Relaxed structures from a DFT study of the reaction AsH3(g) → AsH2* + H* (dissociative adsorption) at the two atoms of one dimer (bare Si and bare Si) on clean Si0.75Ge0.25(001)-2×1, strained to the lattice of Si (−1.0%)

They can include metastable forms and reference structures, such as a clean host or a free molecule. Learned potentials proposed many of the starting structures, and made any amorphous part.

A slab (AsGe27H35Si85), relaxed in r2SCAN+rVV10 with the first 64 atoms held:
148
Lattice="15.3748 0 0 0 15.3748 0 0 0 25" pbc="T T F"
H 1.922 0.796 6.033
H 5.766 0.796 6.033
H 9.609 0.796 6.033
H 13.453 0.758 6
H 1.922 3.047 6.033
H 5.766 3.047 6.033
H 9.609 3.047 6.033
H 13.453 3.085 6
H 1.922 4.64 6.033
H 5.766 4.64 6.033
H 9.609 4.602 6
H 13.453 4.602 6
H 1.922 6.891 6.033
H 5.766 6.891 6.033
H 9.609 6.929 6
H 13.453 6.929 6
H 1.922 8.446 6
H 5.766 8.483 6.033
H 9.609 8.483 6.033
H 13.453 8.483 6.033
H 5.766 10.735 6.033
H 9.609 10.735 6.033
H 13.453 10.735 6.033
H 1.922 10.773 6
H 1.922 12.327 6.033
H 5.766 12.327 6.033
H 9.609 12.327 6.033
H 13.453 12.327 6.033
H 1.922 14.579 6.033
H 5.766 14.579 6.033
H 9.609 14.579 6.033
H 13.453 14.579 6.033
Si 1.922 1.922 7.009
Si 5.766 1.922 7.009
Si 9.609 1.922 7.009
Ge 13.453 1.922 7.009
Si 1.922 5.766 7.009
Si 5.766 5.766 7.009
Ge 9.609 5.766 7.009
Ge 13.453 5.766 7.009
Ge 1.922 9.609 7.009
Si 5.766 9.609 7.009
Si 9.609 9.609 7.009
Si 13.453 9.609 7.009
Si 1.922 13.453 7.009
Si 5.766 13.453 7.009
Si 9.609 13.453 7.009
Si 13.453 13.453 7.009
Si 0 1.922 8.391
Ge 3.844 1.922 8.391
Si 7.687 1.922 8.391
Si 11.531 1.922 8.391
Ge 0 5.766 8.391
Si 3.844 5.766 8.391
Si 7.687 5.766 8.391
Si 11.531 5.766 8.391
Si 0 9.609 8.391
Si 3.844 9.609 8.391
Si 7.687 9.609 8.391
Si 11.531 9.609 8.391
Ge 0 13.453 8.391
Ge 3.844 13.453 8.391
Si 7.687 13.453 8.391
Si 11.531 13.453 8.391
Si 7.605 3.847 9.738
Si 11.559 3.843 9.738
Si 7.649 11.529 9.736
Si 11.533 11.53 9.734
Si 7.671 0.003 9.76
Ge 11.58 0 9.797
Si 15.357 0.025 9.775
Si 15.321 3.817 9.775
Si 3.843 3.867 9.772
Si 0.023 7.714 9.765
Si 3.899 7.692 9.753
Ge 7.672 7.681 9.796
Ge 11.574 7.686 9.787
Si 3.845 11.509 9.764
Si 15.346 11.506 9.763
Ge 3.909 15.371 9.843
Ge 9.575 3.84 11.047
Si 1.966 7.697 11.048
Si 9.587 11.522 11.013
Si 1.909 0.008 11.082
Si 1.888 3.838 11.055
Si 9.632 7.679 11.127
Si 1.904 11.53 11.051
Si 9.592 15.373 11.082
Si 13.506 0.009 11.248
Si 13.421 3.811 11.204
Si 5.729 3.85 11.195
Si 5.758 7.695 11.23
Ge 13.431 11.529 11.223
Ge 5.749 11.553 11.231
Ge 13.529 7.711 11.264
Si 5.842 15.351 11.265
Si 1.908 1.924 12.402
Si 9.591 1.908 12.426
Si 1.913 5.768 12.377
Si 9.624 5.757 12.448
Si 1.928 9.617 12.395
Si 9.625 9.629 12.385
Si 9.585 13.43 12.352
Si 1.925 13.454 12.39
Si 13.407 1.922 12.633
Si 13.495 13.473 12.638
Ge 5.737 1.934 12.656
Ge 13.472 5.716 12.69
Ge 5.741 5.766 12.661
Ge 5.797 9.591 12.713
Si 13.46 9.63 12.708
Si 5.804 13.468 12.697
Si 3.699 1.827 13.943
Si 11.42 1.836 13.922
Si 3.699 5.871 13.937
Si 11.415 9.527 13.898
Si 0.112 9.728 13.937
Si 0.106 13.336 13.92
Si 7.834 13.309 13.942
Ge 11.431 13.542 13.872
Si 3.753 13.592 13.907
Ge 0.041 2.026 13.966
Ge 7.77 2.039 14.037
Si 0.145 5.649 13.956
Ge 7.79 5.681 14.037
Si 11.441 5.859 13.976
Si 3.723 9.465 13.952
Si 7.866 9.764 13.972
Si 2.83 3.85 14.676
Si 10.57 3.849 14.737
Si 0.993 7.695 14.672
Si 8.736 7.741 14.696
Ge 2.883 11.539 14.749
Si 8.706 15.345 14.663
Si 0.977 15.351 14.692
Si 10.661 11.515 14.917
Si 10.924 0.013 15.38
Si 3.203 7.671 15.409
Si 10.96 7.718 15.378
Si 0.566 11.539 15.423
Ge 3.261 0.002 15.529
Si 0.631 3.87 15.457
Si 8.313 11.547 15.502
Ge 8.311 3.852 15.688
H 13.432 11.538 16.76
As 11.932 11.538 16.975
H 11.762 10.397 17.932
H 11.754 12.715 17.886

A slab (AsGe27H35Si85), relaxed in r2SCAN+rVV10 with the first 64 atoms held:
148
Lattice="15.3748 0 0 0 15.3748 0 0 0 25" pbc="T T F"
H 1.922 0.796 6.033
H 5.766 0.796 6.033
H 9.609 0.796 6.033
H 13.453 0.758 6
H 1.922 3.047 6.033
H 5.766 3.047 6.033
H 9.609 3.047 6.033
H 13.453 3.085 6
H 1.922 4.64 6.033
H 5.766 4.64 6.033
H 9.609 4.602 6
H 13.453 4.602 6
H 1.922 6.891 6.033
H 5.766 6.891 6.033
H 9.609 6.929 6
H 13.453 6.929 6
H 1.922 8.446 6
H 5.766 8.483 6.033
H 9.609 8.483 6.033
H 13.453 8.483 6.033
H 5.766 10.735 6.033
H 9.609 10.735 6.033
H 13.453 10.735 6.033
H 1.922 10.773 6
H 1.922 12.327 6.033
H 5.766 12.327 6.033
H 9.609 12.327 6.033
H 13.453 12.327 6.033
H 1.922 14.579 6.033
H 5.766 14.579 6.033
H 9.609 14.579 6.033
H 13.453 14.579 6.033
Si 1.922 1.922 7.009
Si 5.766 1.922 7.009
Si 9.609 1.922 7.009
Ge 13.453 1.922 7.009
Si 1.922 5.766 7.009
Si 5.766 5.766 7.009
Ge 9.609 5.766 7.009
Ge 13.453 5.766 7.009
Ge 1.922 9.609 7.009
Si 5.766 9.609 7.009
Si 9.609 9.609 7.009
Si 13.453 9.609 7.009
Si 1.922 13.453 7.009
Si 5.766 13.453 7.009
Si 9.609 13.453 7.009
Si 13.453 13.453 7.009
Si 0 1.922 8.391
Ge 3.844 1.922 8.391
Si 7.687 1.922 8.391
Si 11.531 1.922 8.391
Ge 0 5.766 8.391
Si 3.844 5.766 8.391
Si 7.687 5.766 8.391
Si 11.531 5.766 8.391
Si 0 9.609 8.391
Si 3.844 9.609 8.391
Si 7.687 9.609 8.391
Si 11.531 9.609 8.391
Ge 0 13.453 8.391
Ge 3.844 13.453 8.391
Si 7.687 13.453 8.391
Si 11.531 13.453 8.391
Si 7.606 3.848 9.739
Si 11.562 3.842 9.738
Si 3.897 7.691 9.747
Si 7.656 11.528 9.741
Si 11.536 11.531 9.737
Si 7.673 0.001 9.759
Ge 11.583 0 9.796
Si 15.355 0.025 9.775
Si 15.319 3.818 9.778
Si 3.84 3.868 9.772
Si 0.022 7.714 9.764
Ge 7.676 7.684 9.795
Ge 11.583 7.687 9.78
Si 3.841 11.509 9.764
Si 15.343 11.505 9.768
Ge 3.906 15.371 9.841
Ge 9.58 3.837 11.045
Si 1.965 7.697 11.042
Si 9.596 11.521 11.025
Si 1.907 0.009 11.078
Si 1.886 3.84 11.057
Si 9.646 7.678 11.115
Si 1.901 11.53 11.057
Si 9.596 15.372 11.081
Si 13.419 3.814 11.211
Si 5.727 3.851 11.191
Si 5.753 7.691 11.218
Ge 13.427 11.525 11.236
Ge 5.747 11.555 11.227
Si 13.505 0.008 11.253
Ge 13.53 7.713 11.268
Si 5.839 15.355 11.26
Si 1.905 1.924 12.4
Si 9.59 1.904 12.426
Si 1.908 5.773 12.377
Si 9.631 5.756 12.43
Si 1.922 9.609 12.394
Si 9.635 9.627 12.387
Si 9.585 13.43 12.365
Si 1.918 13.46 12.391
Si 13.402 1.921 12.638
Si 13.491 13.473 12.649
Ge 5.729 1.937 12.652
Ge 13.454 5.723 12.698
Ge 5.737 5.767 12.653
Ge 5.781 9.586 12.697
Si 13.449 9.624 12.723
Si 5.785 13.474 12.689
Si 3.694 1.826 13.942
Si 11.411 1.834 13.927
Si 3.698 5.873 13.933
Si 3.719 9.465 13.946
Si 0.111 9.725 13.945
Si 7.866 9.722 13.914
Si 0.105 13.334 13.93
Si 7.809 13.333 13.93
Si 3.745 13.598 13.907
Ge 11.447 13.55 13.93
Ge 0.041 2.023 13.964
Ge 7.759 2.046 14.031
Si 0.138 5.656 13.957
Ge 7.814 5.695 13.974
Si 11.417 5.88 13.986
Si 11.423 9.474 13.961
Si 2.825 3.851 14.67
Si 10.563 3.857 14.717
Si 0.989 7.696 14.692
Ge 2.871 11.541 14.73
Si 10.529 11.494 14.684
Si 0.975 15.349 14.7
Si 8.692 15.359 14.68
Si 8.607 7.741 14.931
Si 10.907 0.028 15.41
Si 0.628 3.871 15.45
Si 3.215 7.672 15.414
Si 0.573 11.536 15.427
Si 8.304 11.527 15.401
Ge 3.263 0.004 15.534
Si 10.958 7.693 15.485
Ge 8.307 3.875 15.648
H 5.88 7.829 16.845
As 7.379 7.785 17.02
H 7.531 6.6 17.925
H 7.603 8.913 17.982
